Relaxed structures: Fd-3m LiGa(111) on Cmcm Hf3AlN(001)

8 cells of LiGa(111) on 7 of Hf3AlN(001), with [1-21] along [310]; the film is strained by +0.4% and −0.4% in the plane and +0.2% along its normal. The learned potential PET-MAD placed the film on the substrate, for up to three pairs of terminations. DFT then relaxed up to 6 Å on each side of the interface, with the rest of the substrate held and the rest of the film rigid, and the same atoms of each slab alone.

The interface (21 Al, 64 Ga, 63 Hf, 64 Li and 21 N atoms), relaxed in r2SCAN+rVV10:
233
Lattice="4.9422 5.6627 0 -13.1792 11.3254 0 0 0 40.32" pbc="T T F"
Al 0.001 2.787 6.809
Al -8.236 8.45 6.809
Al -4.941 8.45 6.809
Al -1.646 8.45 6.809
Al 1.649 8.45 6.809
Al -9.883 14.112 6.809
Al -6.588 14.112 6.809
Hf -4.944 5.165 7.051
Hf -1.649 5.165 7.051
Hf 1.646 5.165 7.051
Hf -9.886 10.828 7.051
Hf -6.591 10.828 7.051
Hf -3.296 10.828 7.051
Hf -8.238 16.491 7.051
Hf -1.649 1.46 8.775
Hf -6.591 7.123 8.775
Hf -3.296 7.123 8.775
Hf -0.001 7.123 8.775
Hf -11.533 12.785 8.775
Hf -8.238 12.785 8.775
Hf -4.943 12.785 8.775
N -4.943 5.649 9.178
N -1.648 5.649 9.178
N 1.647 5.649 9.178
N -9.885 11.312 9.178
N -6.59 11.312 9.178
N -3.296 11.312 9.178
N -8.238 16.974 9.178
Hf -3.296 4.194 9.514
Hf -0.001 4.194 9.514
Hf 3.294 4.194 9.514
Hf -8.238 9.857 9.514
Hf -4.943 9.857 9.514
Hf -1.648 9.857 9.514
Hf -6.591 15.52 9.514
Hf 0.001 0.471 11.35
Al -1.646 2.783 11.361
Al 1.649 2.783 11.361
Hf -4.942 6.134 11.35
Hf -1.647 6.134 11.35
Hf 1.648 6.134 11.35
Al -6.588 8.445 11.361
Al -3.294 8.445 11.361
Al 0.001 8.445 11.361
Hf -9.884 11.796 11.35
Hf -6.589 11.796 11.35
Hf -3.294 11.796 11.35
Al -8.236 14.108 11.361
Al -4.941 14.108 11.361
Hf -3.295 4.207 13.187
Hf 0 4.207 13.187
Hf 3.295 4.207 13.187
Hf -8.237 9.87 13.187
Hf -4.942 9.87 13.187
Hf -1.647 9.87 13.187
Hf -6.59 15.532 13.187
N 0 0 13.559
N -4.942 5.663 13.559
N -1.647 5.663 13.559
N 1.647 5.663 13.559
N -9.884 11.325 13.559
N -6.59 11.325 13.559
N -3.295 11.325 13.559
Hf -1.642 1.459 13.947
Hf -3.289 7.132 13.938
Hf 0.012 7.126 13.935
Hf -4.929 12.785 13.932
Hf -6.58 7.137 13.965
Hf -11.539 12.788 13.962
Hf -8.229 12.798 13.968
Hf -4.923 5.169 15.742
Hf -1.629 5.174 15.749
Al -1.637 8.514 15.739
Hf -9.886 10.827 15.734
Hf -8.255 16.444 15.745
Al -3.264 2.867 15.767
Al -0.042 2.874 15.814
Hf 1.627 5.138 15.763
Al -8.239 8.503 15.818
Al -4.929 8.547 15.805
Hf -6.575 10.828 15.787
Hf -3.276 10.843 15.763
Al -9.917 14.181 15.795
Al -6.537 14.153 15.808
Hf -8.244 12.771 17.538
Hf 3.246 7.046 17.594
Hf -6.524 7.112 17.64
Hf -3.276 7.107 17.558
Hf 0.032 7.088 17.562
Hf -11.579 12.774 17.608
Hf -4.896 12.744 17.767
N 4.892 5.607 17.915
N -9.946 11.314 17.92
N -3.235 11.269 17.934
N -4.882 5.627 17.982
N 1.622 5.596 18.046
N -1.626 5.668 17.988
N -6.617 11.289 18.011
Hf -1.567 9.811 18.213
Hf -3.242 4.22 18.315
Hf -6.64 15.525 18.321
Hf 3.233 4.147 18.41
Hf -8.336 9.918 18.354
Hf -4.912 9.871 18.45
Hf -0.032 4.216 18.494
Li -2.974 11.52 19.743
Li -9.977 12.055 19.717
Li -1.547 6.442 19.861
Li -6.868 11.858 19.882
Ga -0.05 0.391 19.97
Li -5.013 5.678 20.085
Li 1.523 6.237 20.14
Ga -0.02 8.53 20.122
Ga -5.302 14.137 20.283
Ga -8.082 14.268 20.343
Li -1.539 2.439 20.385
Ga 1.554 2.579 20.43
Li -7.671 8.107 20.518
Ga -5.233 8.132 20.624
Ga -2.596 9.038 20.603
Ga -2.625 4.589 21.068
Ga -8.751 10.479 21.124
Ga -4.796 11.778 21.196
Ga 0.117 4.307 21.662
Li 3.325 4.651 21.762
Ga -3.305 6.974 21.96
Ga -6.498 10.038 22.038
Li -11.373 10.551 21.956
Ga -9.566 12.89 22.05
Ga -2.439 11.407 22.079
Ga 1.334 8.217 22.169
Li -6.831 12.893 22.436
Li -0.672 6.612 22.473
Li -8.831 8.219 22.698
Li -4.845 5.033 22.778
Li -4.1 9.452 22.776
Li -1.191 2.105 22.865
Li 1.348 2.2 23.287
Li -5.877 7.586 23.311
Li -1.623 8.891 23.378
Li 1.782 6.033 23.614
Li -2.329 4.665 23.661
Li -8.9 10.612 23.708
Li -8.226 14.705 23.714
Li -4.871 11.758 23.828
Ga 0.102 4.252 24.509
Ga 4.283 5.729 24.519
Ga -3.249 7.104 24.564
Ga 0.893 8.499 24.629
Ga -6.47 9.894 24.645
Ga -2.322 11.327 24.617
Ga -5.684 14.226 24.582
Ga -9.765 12.807 24.666
Ga -1.537 2.392 25.446
Ga 2.581 3.808 25.446
Ga -4.832 5.223 25.446
Ga -0.714 6.639 25.446
Ga -8.127 8.054 25.446
Ga -4.008 9.47 25.446
Ga -11.422 10.886 25.446
Ga -7.303 12.301 25.446
Li 0.934 1.92 26.334
Li -2.361 4.751 26.334
Li 1.758 6.167 26.334
Li -5.656 7.583 26.334
Li -1.537 8.998 26.334
Li -8.951 10.414 26.334
Li -4.832 11.83 26.334
Li -8.127 14.661 26.334
Li 0.11 4.279 27.222
Li 4.229 5.695 27.222
Li -3.185 7.111 27.222
Li 0.934 8.526 27.222
Li -6.48 9.942 27.222
Li -2.361 11.358 27.222
Li -9.774 12.773 27.222
Li -5.656 14.189 27.222
Ga -1.537 2.392 28.11
Ga 2.581 3.808 28.11
Ga -4.832 5.223 28.11
Ga -0.714 6.639 28.11
Ga -8.127 8.054 28.11
Ga -4.008 9.47 28.11
Ga -11.422 10.886 28.11
Ga -7.303 12.301 28.11
Ga 0.934 1.922 28.994
Ga -2.36 4.753 28.994
Ga 1.758 6.169 28.994
Ga -5.655 7.585 28.994
Ga -1.537 9 28.994
Ga -8.95 10.416 28.994
Ga -4.831 11.832 28.994
Ga -8.126 14.663 28.994
Li 0.108 4.285 29.872
Li 4.227 5.701 29.872
Li -3.187 7.116 29.872
Li 0.932 8.532 29.872
Li -6.481 9.948 29.872
Li -2.363 11.363 29.872
Li -9.776 12.779 29.872
Li -5.658 14.195 29.872
Li -1.55 2.401 30.825
Li 2.568 3.816 30.825
Li -4.845 5.232 30.825
Li -0.726 6.648 30.825
Li -8.14 8.063 30.825
Li -4.021 9.479 30.825
Li -11.434 10.895 30.825
Li -7.316 12.31 30.825
Ga 0.916 1.932 31.806
Ga -2.379 4.763 31.806
Ga 1.74 6.178 31.806
Ga -5.674 7.594 31.806
Ga -1.555 9.01 31.806
Ga -8.968 10.425 31.806
Ga -4.85 11.841 31.806
Ga -8.145 14.672 31.806
Ga 0.091 4.29 32.517
Ga 4.21 5.706 32.517
Ga -3.204 7.122 32.517
Ga 0.915 8.537 32.517
Ga -6.498 9.953 32.517
Ga -2.38 11.369 32.517
Ga -9.793 12.784 32.517
Ga -5.675 14.2 32.517
Li -1.561 2.403 33.558
Li 2.558 3.818 33.558
Li -4.855 5.234 33.558
Li -0.737 6.65 33.558
Li -8.15 8.065 33.558
Li -4.032 9.481 33.558
Li -11.445 10.897 33.558
Li -7.326 12.312 33.558

The strained slab of Fd-3m LiGa(111) alone (64 Ga and 64 Li atoms), relaxed in r2SCAN+rVV10:
128
Lattice="4.9422 5.6627 0 -13.1792 11.3254 0 0 0 26.88" pbc="T T F"
Li -1.537 2.361 6.522
Li 2.579 3.775 6.521
Li -4.832 5.192 6.522
Li -0.715 6.607 6.522
Li -8.128 8.023 6.522
Li -4.009 9.438 6.522
Li -11.422 10.855 6.523
Li -7.304 12.269 6.521
Ga 0.925 1.887 7.639
Ga -2.37 4.718 7.639
Ga 1.749 6.134 7.638
Ga -5.665 7.55 7.638
Ga -1.546 8.966 7.639
Ga -8.96 10.381 7.639
Ga -4.841 11.796 7.638
Ga -8.137 14.628 7.637
Ga 0.107 4.257 8.36
Ga 4.226 5.673 8.359
Ga -3.188 7.088 8.359
Ga 0.931 8.504 8.36
Ga -6.483 9.92 8.361
Ga -2.364 11.335 8.361
Ga -9.778 12.751 8.362
Ga -5.659 14.167 8.358
Li -1.545 2.37 9.327
Li 2.574 3.787 9.326
Li -4.839 5.202 9.326
Li -0.722 6.618 9.327
Li -8.137 8.034 9.326
Li -4.017 9.448 9.327
Li -11.43 10.864 9.327
Li -7.31 12.281 9.326
Li 0.919 1.903 10.32
Li -2.377 4.734 10.32
Li 1.741 6.149 10.319
Li -5.673 7.565 10.319
Li -1.553 8.982 10.32
Li -8.966 10.399 10.32
Li -4.848 11.811 10.319
Li -8.141 14.644 10.318
Ga 0.08 4.255 11.197
Ga 4.199 5.671 11.196
Ga -3.215 7.087 11.196
Ga 0.904 8.502 11.196
Ga -6.509 9.918 11.197
Ga -2.391 11.334 11.197
Ga -9.804 12.75 11.197
Ga -5.685 14.165 11.196
Ga -1.564 2.374 12.109
Ga 2.555 3.79 12.109
Ga -4.859 5.205 12.109
Ga -0.74 6.621 12.109
Ga -8.154 8.037 12.109
Ga -4.035 9.452 12.109
Ga -11.448 10.868 12.109
Ga -7.33 12.284 12.109
Li 0.907 1.902 12.997
Li -2.388 4.734 12.997
Li 1.731 6.149 12.997
Li -5.682 7.565 12.997
Li -1.564 8.98 12.997
Li -8.977 10.396 12.997
Li -4.859 11.812 12.997
Li -8.154 14.643 12.997
Li 0.084 4.262 13.885
Li 4.202 5.677 13.885
Li -3.211 7.093 13.885
Li 0.907 8.509 13.885
Li -6.506 9.924 13.885
Li -2.388 11.34 13.885
Li -9.801 12.756 13.885
Li -5.682 14.171 13.885
Ga -1.564 2.374 14.773
Ga 2.555 3.79 14.773
Ga -4.859 5.205 14.773
Ga -0.74 6.621 14.773
Ga -8.154 8.037 14.773
Ga -4.035 9.452 14.773
Ga -11.448 10.868 14.773
Ga -7.33 12.284 14.773
Ga 0.908 1.904 15.657
Ga -2.387 4.735 15.657
Ga 1.732 6.151 15.657
Ga -5.682 7.567 15.657
Ga -1.563 8.982 15.657
Ga -8.977 10.398 15.657
Ga -4.858 11.814 15.657
Ga -8.153 14.645 15.657
Li 0.082 4.267 16.534
Li 4.2 5.683 16.534
Li -3.213 7.098 16.534
Li 0.905 8.514 16.534
Li -6.508 9.93 16.534
Li -2.389 11.345 16.534
Li -9.803 12.761 16.534
Li -5.684 14.177 16.534
Li -1.577 2.383 17.488
Li 2.542 3.799 17.488
Li -4.872 5.214 17.488
Li -0.753 6.63 17.488
Li -8.166 8.045 17.488
Li -4.048 9.461 17.488
Li -11.461 10.877 17.488
Li -7.343 12.293 17.488
Ga 0.889 1.914 18.469
Ga -2.405 4.745 18.469
Ga 1.713 6.161 18.469
Ga -5.7 7.576 18.469
Ga -1.582 8.992 18.469
Ga -8.995 10.408 18.469
Ga -4.877 11.823 18.469
Ga -8.171 14.655 18.469
Ga 0.065 4.273 19.18
Ga 4.183 5.688 19.18
Ga -3.23 7.104 19.18
Ga 0.888 8.52 19.18
Ga -6.525 9.935 19.18
Ga -2.407 11.351 19.18
Ga -9.82 12.767 19.18
Ga -5.701 14.182 19.18
Li -1.587 2.385 20.22
Li 2.531 3.8 20.22
Li -4.882 5.216 20.22
Li -0.763 6.632 20.22
Li -8.177 8.047 20.22
Li -4.058 9.463 20.22
Li -11.472 10.879 20.22
Li -7.353 12.294 20.22

The interface (21 Al, 64 Ga, 63 Hf, 64 Li and 21 N atoms), relaxed in r2SCAN+rVV10:
233
Lattice="4.9422 5.6627 0 -13.1792 11.3254 0 0 0 40.32" pbc="T T F"
Hf -3.292 4.183 6.866
Hf 0.003 4.183 6.866
Hf 3.298 4.183 6.866
Hf -8.234 9.846 6.866
Hf -4.939 9.846 6.866
Hf -1.645 9.846 6.866
Hf -6.587 15.508 6.866
N -4.944 5.598 7.025
N -1.65 5.598 7.025
N 1.645 5.598 7.025
N -9.887 11.261 7.025
N -6.592 11.261 7.025
N -3.297 11.261 7.025
N -8.239 16.924 7.025
Hf -1.65 1.432 7.471
Hf -6.592 7.094 7.471
Hf -3.297 7.094 7.471
Hf -0.003 7.094 7.471
Hf -11.535 12.757 7.471
Hf -8.24 12.757 7.471
Hf -4.945 12.757 7.471
Al -3.288 2.844 9.334
Al 0.007 2.844 9.334
Al -8.23 8.507 9.334
Al -4.936 8.507 9.334
Al -1.641 8.507 9.334
Al -9.878 14.17 9.334
Al -6.583 14.17 9.334
Hf -4.94 5.199 9.355
Hf -1.645 5.199 9.355
Hf 1.65 5.199 9.355
Hf -9.882 10.862 9.355
Hf -6.588 10.862 9.355
Hf -3.293 10.862 9.355
Hf -8.235 16.525 9.355
Hf -1.648 1.463 11.205
Hf -6.59 7.125 11.205
Hf -3.295 7.125 11.205
Hf -0.001 7.125 11.205
Hf -11.532 12.788 11.205
Hf -8.238 12.788 11.205
Hf -4.943 12.788 11.205
N 0 0 11.556
N -4.942 5.663 11.556
N -1.647 5.663 11.556
N 1.647 5.663 11.556
N -9.884 11.325 11.556
N -6.59 11.325 11.556
N -3.295 11.325 11.556
Hf -3.295 4.207 11.928
Hf 0 4.207 11.928
Hf 3.295 4.207 11.928
Hf -8.237 9.87 11.928
Hf -4.942 9.87 11.928
Hf -1.647 9.87 11.928
Hf -6.59 15.532 11.928
Hf -6.59 11.84 13.75
Hf -0.006 0.469 13.797
Al -1.649 2.784 13.788
Al 1.635 2.806 13.806
Hf -4.947 6.132 13.761
Hf -1.647 6.136 13.782
Hf 1.647 6.128 13.793
Al 0.005 8.446 13.779
Al -6.588 8.457 13.757
Al -3.3 8.451 13.761
Hf -9.892 11.836 13.777
Hf -3.294 11.816 13.755
Al -4.948 14.141 13.768
Al -8.234 14.153 13.786
Hf -3.296 4.196 15.625
Hf -11.524 9.905 15.64
Hf -8.225 9.912 15.577
Hf -4.955 9.889 15.6
Hf -1.668 9.854 15.617
Hf -0.024 4.206 15.679
Hf 3.303 4.203 15.684
N -6.571 11.349 15.936
N -4.957 5.629 15.963
N 1.638 5.648 15.996
N -1.657 5.655 15.985
N -9.868 11.344 15.982
N -3.291 11.319 15.952
N -8.228 16.972 16.053
Hf -6.575 7.122 16.282
Hf -3.318 7.102 16.29
Hf -8.2 12.823 16.341
Hf -4.912 12.825 16.315
Hf -1.654 1.43 16.381
Hf 0.017 7.165 16.405
Hf -11.533 12.808 16.417
Hf -4.995 5.061 18.123
Al -4.95 8.537 18.061
Al -8.159 8.585 18.074
Hf -3.306 10.859 18.14
Al -3.163 2.937 18.172
Hf 1.543 5.07 18.161
Hf -1.618 5.295 18.187
Al -1.819 8.433 18.173
Hf -9.79 10.872 18.155
Hf -6.518 11.005 18.178
Al -9.832 14.15 18.202
Al -6.517 14.2 18.165
Hf -8.197 16.535 18.317
Al -0.101 2.668 18.423
Ga -6.555 7.071 19.51
Li 2.889 6.855 19.694
Li -4.783 13.085 19.668
Li -3.709 7.003 19.794
Li -0.056 7.932 19.999
Li -8.104 13.357 19.997
Li -11.13 12.785 20.094
Ga 3.18 4.152 20.449
Ga -5.05 9.605 20.389
Li -0.984 3.854 20.527
Li -7.938 9.398 20.513
Ga -3.456 4.49 20.558
Ga -2.47 9.07 20.644
Ga -10.659 9.933 20.699
Ga 0.688 5.755 20.849
Ga -6.37 11.696 21.013
Ga -0.254 1.62 21.187
Li -3.39 11.535 21.222
Ga -5.806 5.265 21.324
Ga -1.897 6.48 21.64
Ga -8.806 11.708 21.824
Ga -7.93 16.238 21.812
Ga 2.113 7.89 21.899
Ga 1.207 3.538 22.02
Ga -4.569 13.589 22.13
Li -4.835 7.64 22.236
Li 2.871 5.554 22.74
Li -0.455 8.529 22.696
Li -7.084 13.77 22.683
Li -11.226 12.409 22.78
Li -1.269 4.156 22.911
Li -7.36 9.64 22.881
Li -9.542 14.377 23.184
Li -3.819 4.975 23.291
Li -3.04 9.345 23.307
Li 0.414 6.029 23.543
Li -7.175 6.992 23.475
Li -10.286 10.088 23.512
Li -5.635 11.475 23.531
Li -0.419 1.707 23.769
Ga -2.049 6.489 24.478
Ga 2.041 7.889 24.534
Ga -8.642 12.037 24.485
Ga -7.856 16.239 24.52
Ga 1.284 3.579 24.596
Ga -5.376 9.115 24.595
Ga -1.159 10.612 24.638
Ga -4.537 13.52 24.652
Ga -1.227 4.024 25.43
Ga 2.892 5.44 25.43
Ga -4.522 6.855 25.43
Ga -0.403 8.271 25.43
Ga -7.816 9.687 25.43
Ga -3.698 11.102 25.43
Ga -11.111 12.518 25.43
Ga -6.993 13.934 25.43
Li -0.403 1.664 26.318
Li -3.698 4.496 26.318
Li 0.421 5.912 26.318
Li -6.993 7.327 26.318
Li -2.874 8.743 26.318
Li -10.287 10.158 26.318
Li -6.169 11.574 26.318
Li -9.464 14.405 26.318
Li 1.244 3.552 27.206
Li -2.05 6.383 27.206
Li 2.068 7.799 27.206
Li -5.345 9.215 27.206
Li -1.227 10.63 27.206
Li -8.64 12.046 27.206
Li -4.522 13.462 27.206
Li -7.816 16.293 27.206
Ga -1.227 4.024 28.094
Ga 2.892 5.44 28.094
Ga -4.522 6.855 28.094
Ga -0.403 8.271 28.094
Ga -7.816 9.687 28.094
Ga -3.698 11.102 28.094
Ga -11.111 12.518 28.094
Ga -6.993 13.934 28.094
Ga -0.404 1.663 28.977
Ga -3.699 4.494 28.977
Ga 0.42 5.91 28.977
Ga -6.993 7.325 28.977
Ga -2.875 8.741 28.977
Ga -10.288 10.157 28.977
Ga -6.17 11.572 28.977
Ga -9.464 14.404 28.977
Li 1.246 3.547 29.855
Li -2.049 6.378 29.855
Li 2.07 7.794 29.855
Li -5.343 9.209 29.855
Li -1.225 10.625 29.855
Li -8.638 12.04 29.855
Li -4.52 13.456 29.855
Li -7.814 16.288 29.855
Li -1.214 4.015 30.809
Li 2.905 5.431 30.809
Li -4.509 6.846 30.809
Li -0.39 8.262 30.809
Li -7.804 9.678 30.809
Li -3.685 11.094 30.809
Li -11.098 12.509 30.809
Li -6.98 13.925 30.809
Ga -0.385 1.653 31.79
Ga -3.68 4.484 31.79
Ga 0.438 5.9 31.79
Ga -6.975 7.316 31.79
Ga -2.856 8.731 31.79
Ga -10.27 10.147 31.79
Ga -6.151 11.563 31.79
Ga -9.446 14.394 31.79
Ga 1.263 3.541 32.501
Ga -2.032 6.372 32.501
Ga 2.087 7.788 32.501
Ga -5.326 9.204 32.501
Ga -1.208 10.619 32.501
Ga -8.621 12.035 32.501
Ga -4.503 13.451 32.501
Ga -7.798 16.282 32.501
Li -1.204 4.013 33.541
Li 2.915 5.429 33.541
Li -4.498 6.845 33.541
Li -0.38 8.26 33.541
Li -7.793 9.676 33.541
Li -3.675 11.092 33.541
Li -11.088 12.507 33.541
Li -6.969 13.923 33.541
